Relaxed structures from a DFT study of these cases:
- methoxo(methyl)bis(methylcyclopentadienyl)hafnium adsorbed on a full inhibitor layer of butylphosphonic acid (bound by BuPO3H2 + OH* → PC4H10O3* + H2O; 3.4 per nm²) on amorphous SiO2 with 4.1 OH per nm²
- the reaction [C4H9O3P]H* + Hf(MeCp)2Me(OMe) → [C4H9O3P]Hf(MeCp)2(OMe)* + CH4 (Hf(MeCp)2Me(OMe) = methoxo(methyl)bis(methylcyclopentadienyl)hafnium) at a full inhibitor layer of butylphosphonic acid (bound by BuPO3H2 + OH* → PC4H10O3* + H2O; 3.4 per nm²) on amorphous SiO2 with 4.1 OH per nm²
- the reaction O-H* + Hf(MeCp)2Me(OMe) → O-Hf(MeCp)2Me* + MeOH (Hf(MeCp)2Me(OMe) = methoxo(methyl)bis(methylcyclopentadienyl)hafnium) at a full inhibitor layer of butylphosphonic acid (bound by BuPO3H2 + OH* → PC4H10O3* + H2O; 3.4 per nm²) on amorphous SiO2 with 4.1 OH per nm²
- the reaction O-H* + Hf(MeCp)2Me(OMe) → O-Hf(MeCp)2(OMe)* + CH4 (Hf(MeCp)2Me(OMe) = methoxo(methyl)bis(methylcyclopentadienyl)hafnium) at a full inhibitor layer of butylphosphonic acid (bound by BuPO3H2 + OH* → PC4H10O3* + H2O; 3.4 per nm²) on amorphous SiO2 with 4.1 OH per nm²
- methoxo(methyl)bis(methylcyclopentadienyl)hafnium adsorbed on a full inhibitor layer of butylphosphonic acid (bound by BuPO3H2 + OH* → PC4H10O3* + H2O; 3.4 per nm²), less one molecule per cell, on amorphous SiO2 with 4.1 OH per nm²
- the reaction [C4H9O3P]H* + Hf(MeCp)2Me(OMe) → [C4H9O3P]Hf(MeCp)2(OMe)* + CH4 (Hf(MeCp)2Me(OMe) = methoxo(methyl)bis(methylcyclopentadienyl)hafnium) at a full inhibitor layer of butylphosphonic acid (bound by BuPO3H2 + OH* → PC4H10O3* + H2O; 3.4 per nm²), less one molecule per cell, on amorphous SiO2 with 4.1 OH per nm²
- the reaction O-H* + Hf(MeCp)2Me(OMe) → O-Hf(MeCp)2(OMe)* + CH4 (Hf(MeCp)2Me(OMe) = methoxo(methyl)bis(methylcyclopentadienyl)hafnium) at a full inhibitor layer of butylphosphonic acid (bound by BuPO3H2 + OH* → PC4H10O3* + H2O; 3.4 per nm²), less one molecule per cell, on amorphous SiO2 with 4.1 OH per nm²
- the reaction O-H* + Hf(MeCp)2Me(OMe) → O-Hf(MeCp)2Me* + MeOH (Hf(MeCp)2Me(OMe) = methoxo(methyl)bis(methylcyclopentadienyl)hafnium) at a full inhibitor layer of butylphosphonic acid (bound by BuPO3H2 + OH* → PC4H10O3* + H2O; 3.4 per nm²), less one molecule per cell, on amorphous SiO2 with 4.1 OH per nm²

They can include metastable forms and reference structures, such as a clean host or a free molecule. Learned potentials proposed many of the starting structures, and made any amorphous part.

A slab (C29H64HfO69P4Si29), relaxed in r2SCAN+rVV10 with the first 34 atoms held:
196
Lattice="12.0481 0 0 -0.1842 12.0409 0 0 0 32.5" pbc="T T F"
H 6.495 8.504 6
H 1.397 2.37 6.221
H 5.891 4.253 6.189
H 11.44 11.547 6.236
O 0.269 11.591 6.618
O 0.771 2.226 6.933
O 8.161 3.645 7.092
H 10.633 4.226 7.212
Si 6.606 3.958 7.436
Si 6.571 8.685 7.449
Si 0.771 0.764 7.654
O 7.192 10.182 7.744
H 2.94 4.14 7.884
Si 9.444 3.98 8.027
O 5.941 2.668 8.148
O 7.549 7.546 8.092
O 5.076 8.57 8.086
O 2.237 0.405 8.21
O 6.488 5.182 8.481
O 9.145 0.083 8.704
O 11.695 0.874 8.784
O 9.067 5.368 8.81
O 3.884 10.753 8.875
O 9.703 2.679 8.951
Si 7.654 6.183 8.968
Si 7.948 10.878 9.001
Si 3.326 0.06 9.347
Si 10.2 1.178 9.301
Si 4.285 9.267 9.312
O 8.806 9.659 9.647
O 2.968 8.441 9.835
O 6.863 11.426 10.101
O 5.329 9.28 10.562
O 2.308 11.819 10.685
Si 3.002 4.308 9.331
O 3.035 5.901 9.505
O 4.473 1.162 9.662
Si 5.352 2.522 9.656
O 4.359 3.74 9.987
O 1.778 3.632 10.149
O 7.292 6.491 10.502
Si 2.852 7.04 10.6
O 6.531 2.688 10.758
O 10.324 1.073 10.899
Si 9.248 9.486 11.187
O 1.409 6.826 11.306
O 10.757 9.976 11.383
O 11.721 3.267 11.538
O 4.131 7.069 11.637
O 9.056 3.171 11.697
Si 1.283 3.328 11.664
O 9.045 7.982 11.712
Si 7.124 11.462 11.753
Si 10.448 2.35 11.9
Si 7.603 2.487 11.945
Si 7.725 7.074 11.934
Si 5.017 8.44 11.949
O 7.846 0.9 12.044
Si 1.98 0.316 12.112
O 8.293 10.418 12.071
O 1.969 1.948 12.196
O 0.28 11.873 12.278
O 6.458 7.95 12.521
O 1.65 4.597 12.646
Si 1.111 6.132 12.747
Si 11.451 10.602 12.696
H 4.739 5.852 12.901
O 8.197 5.872 12.883
O 4.022 9.267 12.916
O 6.056 11.127 12.941
O 0.339 9.391 13.215
O 2.669 11.598 13.235
O 5.482 5.389 13.326
O 11.619 6.186 13.282
O 10.732 1.776 13.369
O 7.168 2.916 13.446
O 1.867 7.151 13.783
O 10.365 11.169 13.771
Si 3.328 10.309 13.962
Si 1.098 8.503 14.328
Si 10.255 0.616 14.374
Si 8.559 5.493 14.401
O 9.344 4.095 14.535
Si 5.918 11.398 14.599
O 8.717 0.947 14.71
O 6.1 0.978 14.725
Si 7.404 1.916 14.713
Si 11.21 6.54 14.833
P 5.574 5.342 14.898
O 2.255 9.479 14.889
O 9.603 6.628 14.991
O 4.426 10.868 14.958
O 7.127 5.505 15.201
H 3.885 6.99 15.201
O -0.091 7.928 15.29
H 9.697 3.907 15.44
O 5.007 4.08 15.424
H 5.51 7.645 15.472
O 11.215 0.706 15.671
C 4.858 6.786 15.659
O 6.848 10.775 15.724
O 11.855 5.36 15.756
H 7.916 8.434 15.87
O 7.484 2.775 16.108
H 5.118 3.243 16.612
H 3 5.228 16.797
C 7.929 8.214 16.945
O 10.337 3.809 17.016
H 7.87 7.127 17.082
P 11.707 0.759 17.165
O 0.938 1.529 17.227
P 11.564 4.677 17.16
C 4.703 6.5 17.166
H 10.858 10.55 17.238
H 0.56 10.747 17.207
H 3.578 11.839 17.165
H 8.908 8.544 17.333
O 5.344 2.625 17.41
H 0.875 2.869 17.391
P 6.851 2.274 17.465
H 5.46 5.774 17.492
C 3.32 5.973 17.531
H 2.604 6.804 17.463
O 7.118 0.811 17.625
O 0.788 3.935 17.563
O 6.872 8.84 17.599
H 3.764 9.189 17.576
H 10.382 2.351 17.662
H 4.935 7.413 17.709
C 11.688 11.103 17.689
Hf 6.444 10.75 17.791
H 10.548 6.669 17.936
O 10.533 1.402 17.972
C 4.045 11.357 18.011
C 4.143 9.954 18.24
C 11.356 6.028 18.308
H 0.231 6.618 18.266
H 8.893 10.821 18.278
H 7.612 4.299 18.351
C 7.596 3.274 18.738
H 8.636 2.965 18.856
H 3.862 4.42 18.923
C 3.29 5.351 18.921
C 4.638 12.008 19.11
H 4.91 1.034 19.231
H 2.275 5.105 19.229
C 8.288 10.81 19.198
C 11.739 10.866 19.205
H 11.721 9.781 19.361
H 1.826 11.081 19.429
C 4.805 9.748 19.479
H 5.7 7.79 19.589
C 11.071 5.575 19.741
H 3.728 6.017 19.665
H 8.232 8.612 19.725
H 10.825 11.25 19.665
H 1.111 0.499 19.772
H 8.696 0.925 19.783
H 10.099 5.07 19.776
H 5.812 3.531 19.924
C 0.912 11.453 19.901
H 11.819 4.836 20.047
C 5.139 11.027 19.988
C 6.847 3.209 20.071
C 8.307 9.637 20.063
C 8.405 11.942 20.101
C 5.086 8.465 20.187
H 6.814 2.174 20.429
H 10.353 7.501 20.398
H 4.151 7.955 20.433
H 7.59 5.113 20.739
C 11.081 6.746 20.719
H 0.014 7.232 20.677
H 5.704 11.203 20.893
C 7.51 4.089 21.125
H 5.62 8.663 21.116
H 8.535 3.739 21.291
C 8.318 10.044 21.374
C 0.917 11.107 21.384
C 8.389 11.48 21.391
H 0.939 10.024 21.531
H 0.019 11.487 21.877
H 1.789 11.528 21.886
C 10.782 6.312 22.146
H 9.789 5.861 22.219
H 8.589 0.049 22.287
H 5.728 4.468 22.297
H 8.241 8.112 22.299
C 6.744 4.093 22.44
H 11.508 5.572 22.492
C 8.226 9.167 22.579
H 10.812 7.16 22.831
H 6.672 3.085 22.852
H 7.307 9.346 23.147
H 7.231 4.726 23.184
H 9.057 9.342 23.269

A slab (C16H48O68P4Si29), relaxed in r2SCAN+rVV10 with the first 34 atoms held:
165
Lattice="12.0481 0 0 -0.1842 12.0409 0 0 0 30" pbc="T T F"
H 6.495 8.504 6
H 1.397 2.37 6.221
H 5.891 4.253 6.189
H 11.44 11.547 6.236
O 0.269 11.591 6.618
O 0.771 2.226 6.933
O 8.161 3.645 7.092
H 10.633 4.226 7.212
Si 6.606 3.958 7.436
Si 6.571 8.685 7.449
Si 0.771 0.764 7.654
O 7.192 10.182 7.744
H 2.94 4.14 7.884
Si 9.444 3.98 8.027
O 5.941 2.668 8.148
O 7.549 7.546 8.092
O 5.076 8.57 8.086
O 2.237 0.405 8.21
O 6.488 5.182 8.481
O 9.145 0.083 8.704
O 11.695 0.874 8.784
O 9.067 5.368 8.81
O 3.884 10.753 8.875
O 9.703 2.679 8.951
Si 7.654 6.183 8.968
Si 7.948 10.878 9.001
Si 3.326 0.06 9.346
Si 10.2 1.178 9.301
Si 4.285 9.267 9.312
O 8.806 9.659 9.647
O 2.968 8.441 9.835
O 6.863 11.426 10.101
O 5.329 9.28 10.562
O 2.308 11.819 10.685
Si 2.994 4.31 9.329
O 3.018 5.904 9.462
O 4.474 1.163 9.664
Si 5.347 2.526 9.655
O 4.355 3.743 9.985
O 1.775 3.639 10.16
O 7.328 6.454 10.528
Si 2.864 7.028 10.58
O 6.527 2.691 10.767
O 10.305 1.077 10.907
Si 9.223 9.477 11.202
O 1.421 6.815 11.288
O 10.731 9.977 11.402
O 11.716 3.25 11.548
O 4.143 7.039 11.588
Si 1.28 3.331 11.675
Si 7.108 11.462 11.717
O 9.043 3.156 11.781
O 9.013 7.977 11.75
Si 10.45 2.336 11.932
Si 4.977 8.407 11.927
Si 7.581 2.477 11.969
Si 7.682 7.074 11.974
Si 2.002 0.32 12.122
O 7.821 0.892 12.074
O 8.262 10.417 12.08
O 1.981 1.953 12.199
O 0.301 11.874 12.288
O 6.416 7.953 12.527
O 1.625 4.597 12.661
Si 1.134 6.148 12.737
Si 11.455 10.61 12.695
O 5.921 11.132 12.768
O 3.963 9.248 12.872
O 8.022 5.922 13.05
O 0.361 9.404 13.194
O 11.634 6.252 13.254
O 2.718 11.626 13.251
O 10.757 1.776 13.41
O 7.066 2.901 13.467
O 1.89 7.172 13.77
O 10.377 11.183 13.777
Si 3.347 10.3 13.948
H 5.821 4.242 13.975
O 5.317 5.031 14.249
Si 1.133 8.528 14.307
Si 10.237 0.614 14.398
Si 5.922 11.327 14.411
Si 8.525 5.68 14.568
O 6.099 0.871 14.686
O 8.697 0.986 14.681
Si 7.351 1.878 14.738
O 9.203 4.223 14.694
Si 11.244 6.623 14.801
O 2.265 9.514 14.89
O 4.515 10.747 14.943
O 9.654 6.793 14.974
H 4.036 7.179 15.011
H 5.631 7.93 15.078
O 7.143 10.546 15.118
O -0.038 7.981 15.296
H 9.6 4.004 15.567
O 7.277 5.893 15.599
C 4.945 7.269 15.614
O 11.859 5.412 15.697
P 5.701 5.648 15.654
O 10.999 0.625 15.818
H 7.346 10.918 15.991
O 7.294 2.714 16.125
O 1.072 1.834 16.46
H 0.705 10.823 16.71
O 5.33 4.849 16.84
H 2.493 7.524 16.941
H 4.529 8.907 16.935
P -0.014 0.943 16.956
H 1.123 3.166 17.041
C 4.616 7.819 17.008
O 10.514 3.851 17.112
P 11.7 4.777 17.135
H 5.175 3.317 17.341
H 3.086 0.445 17.432
O 7.088 0.537 17.472
P 6.829 1.99 17.499
O 1.001 4.112 17.469
H 3.027 10.74 17.458
O 5.315 2.367 17.624
H 3.381 6.148 17.576
C 3.331 7.239 17.59
C 0.335 11.399 17.565
H 5.446 7.622 17.695
H 10.838 2.452 17.85
H 11.482 10.897 17.928
H 10.607 6.682 17.964
O 11.185 1.551 18.124
C 2.83 11.615 18.089
H 0.308 6.796 18.173
C 11.497 6.126 18.282
H 8.787 2.783 18.545
H 7.487 3.969 18.589
C 7.721 2.91 18.744
C 1.418 11.499 18.652
H 4.886 11.727 18.768
C 3.081 7.734 19.007
H 2.992 8.822 19.032
C 3.879 11.713 19.186
H 1.392 0.305 19.314
H 1.356 10.605 19.281
H 2.169 7.31 19.432
C 11.342 5.641 19.724
H 3.907 7.455 19.666
H 3.932 0.59 19.763
H 10.522 4.917 19.775
H 3.807 10.87 19.88
H 0.201 5.108 20.025
C 7.377 2.466 20.165
H 7.573 1.394 20.267
H 6.307 2.607 20.347
H 10.159 7.311 20.379
H 11.882 7.511 20.64
C 11.065 6.782 20.695
H 9.25 3.081 21.015
H 7.997 4.308 21.08
C 8.181 3.235 21.207
C 10.904 6.29 22.126
H 10.079 5.578 22.202
H 11.809 5.782 22.469
C 7.849 2.817 22.632
H 8.054 1.755 22.784
H 10.701 7.112 22.812
H 6.792 2.985 22.852
H 8.435 3.377 23.362

A slab (C30H68HfO69P4Si29), relaxed in r2SCAN+rVV10 with the first 34 atoms held:
201
Lattice="12.0481 0 0 -0.1842 12.0409 0 0 0 32.5" pbc="T T F"
H 6.495 8.504 6
H 1.397 2.37 6.221
H 5.891 4.253 6.189
H 11.44 11.547 6.236
O 0.269 11.591 6.618
O 0.771 2.226 6.933
O 8.161 3.645 7.092
H 10.633 4.226 7.212
Si 6.606 3.958 7.436
Si 6.571 8.685 7.449
Si 0.771 0.764 7.654
O 7.192 10.182 7.744
H 2.94 4.14 7.884
Si 9.444 3.98 8.027
O 5.941 2.668 8.148
O 7.549 7.546 8.092
O 5.076 8.57 8.086
O 2.237 0.405 8.21
O 6.488 5.182 8.481
O 9.145 0.083 8.704
O 11.695 0.874 8.784
O 9.067 5.368 8.81
O 3.884 10.753 8.875
O 9.703 2.679 8.951
Si 7.654 6.183 8.968
Si 7.948 10.878 9.001
Si 3.326 0.06 9.347
Si 10.2 1.178 9.301
Si 4.285 9.267 9.312
O 8.806 9.659 9.647
O 2.968 8.441 9.835
O 6.863 11.426 10.101
O 5.329 9.28 10.562
O 2.308 11.819 10.685
Si 3.006 4.306 9.335
O 3.014 5.901 9.478
O 4.475 1.163 9.663
Si 5.366 2.517 9.678
O 4.373 3.743 9.988
O 1.784 3.641 10.171
O 7.29 6.471 10.51
Si 2.856 7.03 10.59
O 10.308 1.081 10.904
O 6.503 2.636 10.862
Si 9.222 9.454 11.193
O 1.419 6.819 11.314
O 10.741 9.939 11.342
O 11.702 3.257 11.55
O 4.134 7.042 11.599
Si 1.268 3.338 11.68
O 9.009 7.951 11.73
Si 7.113 11.438 11.719
Si 10.446 2.326 11.941
O 9.024 3.135 11.85
Si 7.65 7.09 11.95
Si 4.965 8.416 11.926
Si 2.008 0.332 12.117
O 7.895 0.837 12.099
Si 7.582 2.41 12.063
O 8.248 10.372 12.076
O 1.972 1.961 12.205
O 0.306 11.874 12.245
O 6.402 7.975 12.523
Si 11.507 10.566 12.608
O 1.604 4.598 12.677
Si 1.119 6.149 12.762
O 5.899 11.178 12.758
O 3.941 9.261 12.854
O 7.95 5.914 13.008
O 0.468 9.381 13.043
O 11.618 6.254 13.28
O 2.724 11.658 13.259
O 10.787 1.74 13.402
O 7.13 2.709 13.621
O 10.425 11.093 13.704
O 1.878 7.16 13.808
Si 3.35 10.318 13.937
H 5.88 4.068 14.321
Si 1.143 8.559 14.257
Si 10.393 0.517 14.374
Si 5.992 11.168 14.418
O 5.319 4.815 14.604
Si 8.413 5.874 14.552
O 8.882 0.841 14.807
Si 11.153 6.755 14.768
O 9.567 6.992 14.832
O 6.303 0.651 14.941
Si 7.513 1.695 14.884
O 8.979 4.408 14.85
O 2.248 9.55 14.87
O 7.152 10.198 14.906
O 4.529 10.713 14.936
H 4.011 7.015 15.2
O -0.109 8.118 15.199
O 7.144 6.332 15.489
O 11.396 0.441 15.649
H 9.396 4.186 15.718
O 11.632 5.624 15.823
H 9.778 9.905 15.812
H 7.562 10.34 15.814
P 5.795 5.601 15.895
C 4.531 6.839 16.146
O 0.97 2.271 16.232
O 7.558 2.521 16.285
H 5.015 7.776 16.437
H 1.742 7.188 16.561
P 0.149 1.157 16.8
C 9.535 9.76 16.868
H 1.733 11.666 16.887
H 0.962 3.43 16.975
H 3.246 5.303 16.952
H 9.455 8.679 17.036
O 10.341 3.909 17.087
O 5.992 4.77 17.103
P 11.454 4.916 17.219
C 3.575 6.309 17.231
O 8.347 10.441 17.187
H 3.209 9.147 17.357
H 4.949 10.956 17.431
H 5.444 3.3 17.546
C 2.332 7.15 17.479
H 10.371 10.135 17.471
H 10.728 2.494 17.623
O 0.778 4.311 17.556
H 7.601 7.826 17.579
H 0.277 11.025 17.643
C 0.917 11.91 17.577
P 7.114 2.079 17.752
O 5.572 2.34 17.801
O 11.143 1.603 17.864
O 7.437 0.647 17.991
C 2.572 8.551 18.012
H 1.627 9.09 18.117
H 3.33 1.354 18.191
H 8.29 4.048 18.246
H 4.138 6.193 18.161
H 1.728 6.594 18.198
H 11.644 7.061 18.248
H 10.02 6.375 18.376
C 11.088 6.143 18.465
C 5.111 11.046 18.516
C 7.421 8.158 18.592
H 2.001 2.365 18.726
H 5.204 8.224 18.674
H 5.087 0.05 18.755
C 7.933 3.224 18.863
Hf 7.282 10.639 18.901
C 1.65 0.25 18.958
C 2.571 1.464 18.969
H 3.037 8.519 19
H 4.357 10.43 19.003
C 6.151 8.379 19.164
H 8.809 2.706 19.267
H 2.018 11.424 19.337
H 9.461 0.287 19.37
H 9.466 8.537 19.416
C 8.394 8.536 19.547
H 0.814 0.417 19.641
H 6.159 4.226 19.571
H 0.432 5.363 19.913
C 11.417 5.617 19.869
C 7.06 3.776 19.994
H 10.871 4.683 20.045
H 8.144 5.623 20.097
H 11.275 10.667 20.166
C 3.241 1.65 20.323
H 3.904 2.518 20.318
C 8.851 11.941 20.293
H 6.966 0.825 20.385
C 6.323 8.859 20.489
H 3.841 0.775 20.587
H 6.74 2.973 20.664
C 7.71 8.95 20.716
C 7.737 0.219 20.841
C 7.812 4.838 20.788
H 11.595 7.564 20.759
C 11.083 6.617 20.969
H 10.012 6.835 20.953
H 2.499 1.797 21.113
H 4.5 9.848 21.074
H 8.714 4.394 21.225
C 11.005 10.827 21.213
C 9.623 11.38 21.339
H 6.067 5.928 21.45
C 5.247 9.162 21.478
H 8.167 9.325 21.618
H 11.758 11.492 21.647
H 11.099 9.868 21.731
H 4.727 8.247 21.774
C 6.956 5.461 21.88
C 7.576 11.899 22.199
C 11.483 6.105 22.345
H 0.508 5.909 22.397
H 7.503 6.235 22.422
H 5.67 9.616 22.374
C 8.843 11.382 22.504
H 6.628 4.708 22.601
H 10.965 5.173 22.58
H 6.746 12.001 22.885
H 11.237 6.828 23.124
H 9.149 10.977 23.461

A slab (C29H64HfO68P4Si29), relaxed in r2SCAN+rVV10 with the first 34 atoms held:
195
Lattice="12.0481 0 0 -0.1842 12.0409 0 0 0 32.5" pbc="T T F"
H 6.495 8.504 6
H 1.397 2.37 6.221
H 5.891 4.253 6.189
H 11.44 11.547 6.236
O 0.269 11.591 6.618
O 0.771 2.226 6.933
O 8.161 3.645 7.092
H 10.633 4.226 7.212
Si 6.606 3.958 7.436
Si 6.571 8.685 7.449
Si 0.771 0.764 7.654
O 7.192 10.182 7.744
H 2.94 4.14 7.884
Si 9.444 3.98 8.027
O 5.941 2.668 8.148
O 7.549 7.546 8.092
O 5.076 8.57 8.086
O 2.237 0.405 8.21
O 6.488 5.182 8.481
O 9.145 0.083 8.704
O 11.695 0.874 8.784
O 9.067 5.368 8.81
O 3.884 10.753 8.875
O 9.703 2.679 8.951
Si 7.654 6.183 8.968
Si 7.948 10.878 9.001
Si 3.326 0.06 9.347
Si 10.2 1.178 9.301
Si 4.285 9.267 9.312
O 8.806 9.659 9.647
O 2.968 8.441 9.835
O 6.863 11.426 10.101
O 5.329 9.28 10.562
O 2.308 11.819 10.685
Si 3.002 4.318 9.328
O 3.051 5.911 9.471
O 4.477 1.16 9.667
Si 5.348 2.524 9.654
O 4.353 3.737 9.988
O 1.773 3.664 10.155
O 7.287 6.494 10.501
Si 2.873 7.032 10.589
O 6.531 2.707 10.761
O 10.313 1.076 10.905
Si 9.244 9.468 11.187
O 1.426 6.809 11.283
O 10.76 9.957 11.346
O 11.721 3.261 11.534
O 4.137 7.061 11.615
Si 1.285 3.345 11.669
O 9.013 7.969 11.741
O 9.054 3.156 11.772
Si 7.12 11.443 11.75
Si 10.463 2.339 11.92
Si 7.594 2.473 11.948
Si 7.662 7.091 11.943
Si 4.98 8.429 11.94
O 7.825 0.892 12.038
Si 2.013 0.34 12.115
O 8.311 10.425 12.07
O 1.994 1.97 12.186
O 0.306 11.9 12.256
O 6.42 7.975 12.534
Si 11.498 10.599 12.624
O 1.626 4.601 12.666
Si 1.126 6.148 12.732
O 3.99 9.292 12.881
O 6.061 11.106 12.939
O 7.952 5.87 12.95
O 0.444 9.409 13.072
O 11.62 6.245 13.223
O 2.727 11.662 13.253
O 10.786 1.771 13.392
O 7.095 2.867 13.461
O 10.421 11.138 13.726
O 1.877 7.168 13.772
Si 3.364 10.339 13.954
H 5.825 4.011 14.118
Si 10.296 0.572 14.347
Si 1.135 8.552 14.252
O 5.221 4.66 14.529
Si 8.459 5.704 14.471
O 8.745 0.907 14.62
O 9.17 4.278 14.643
Si 5.984 11.308 14.615
Si 7.426 1.834 14.707
Si 11.156 6.698 14.726
O 6.137 0.892 14.788
O 9.559 6.869 14.792
O 2.253 9.539 14.854
O 4.492 10.79 14.984
H 3.961 6.82 15.112
O -0.119 8.065 15.174
H 9.552 4.044 15.524
O 7.17 5.979 15.453
O 7.027 10.674 15.623
O 11.104 0.552 15.748
O 11.678 5.535 15.732
P 5.732 5.405 15.824
C 4.534 6.725 16.039
H 9.863 9.818 15.968
O 7.522 2.733 16.072
O 0.969 2.156 16.187
H 5.057 7.67 16.203
H 7.901 8.033 16.179
H 1.758 7.009 16.454
H 1.595 11.519 16.583
P 0.112 1.093 16.786
C 9.448 9.45 16.895
H 0.983 3.383 16.959
O 10.379 3.822 17.008
C 8.418 8.485 17.005
O 5.808 4.599 17.065
P 11.472 4.851 17.136
H 3.381 5.268 17.119
C 3.632 6.326 17.228
H 2.884 9.17 17.239
H 5.103 9.208 17.209
H 0.153 10.843 17.324
C 0.829 11.701 17.345
C 2.314 7.065 17.393
O 7.687 0.71 17.491
P 7.197 2.129 17.497
H 5.375 3.097 17.487
O 0.796 4.251 17.514
O 5.651 2.151 17.682
H 10.837 2.428 17.749
Hf 7.467 10.659 17.693
C 2.359 8.492 17.908
H 4.805 10.765 17.947
H 3.412 0.82 17.964
O 11.296 1.574 18.005
H 1.341 8.871 18.036
C 5.441 9.866 18.008
H 10.04 6.428 18.108
H 1.741 6.466 18.104
H 11.696 7 18.136
H 4.214 6.395 18.15
C 9.759 9.89 18.204
H 8.076 4.162 18.275
C 11.072 6.122 18.32
H 6.279 7.165 18.324
C 8.105 8.301 18.373
H 10.45 10.67 18.488
H 2.229 1.913 18.649
C 7.967 3.172 18.721
C 1.478 11.869 18.724
C 2.706 0.938 18.792
H 8.972 2.779 18.889
H 2.858 8.538 18.879
C 7.155 7.311 18.956
H 5.243 9.392 18.969
H 1.959 10.92 18.976
H 7.632 6.331 19.07
C 8.927 9.189 19.107
H 6.419 0.058 19.514
H 0.701 12.038 19.476
H 9.075 0.78 19.634
C 11.217 5.634 19.765
H 6.268 3.811 19.88
H 10.646 4.708 19.903
H 6.816 7.633 19.942
C 7.055 11.525 19.944
C 7.185 3.233 20.036
H 0.217 5.378 19.953
C 3.456 0.924 20.116
C 8.54 0.053 20.229
H 4.208 1.714 20.154
H 8.889 9.341 20.175
H 6.888 2.228 20.349
H 3.787 12.012 20.265
H 9.693 6.904 20.59
H 11.289 7.612 20.6
H 8.349 4.861 20.835
C 10.747 6.675 20.773
H 2.774 1.067 20.958
C 6.785 10.622 21.031
C 8.021 3.861 21.144
H 5.865 10.068 21.164
H 8.928 3.259 21.279
H 10.918 0.51 21.442
C 8.865 11.505 21.374
H 10.867 10.837 21.834
C 7.877 10.605 21.878
C 10.229 11.722 21.943
C 10.94 6.215 22.21
H 6.359 4.55 22.353
H 10.393 5.289 22.402
H -0.053 6.027 22.425
C 7.262 3.945 22.459
H 6.962 2.95 22.793
H 7.987 9.992 22.764
H 10.584 6.967 22.916
H 10.191 11.949 23.012
H 7.873 4.393 23.245
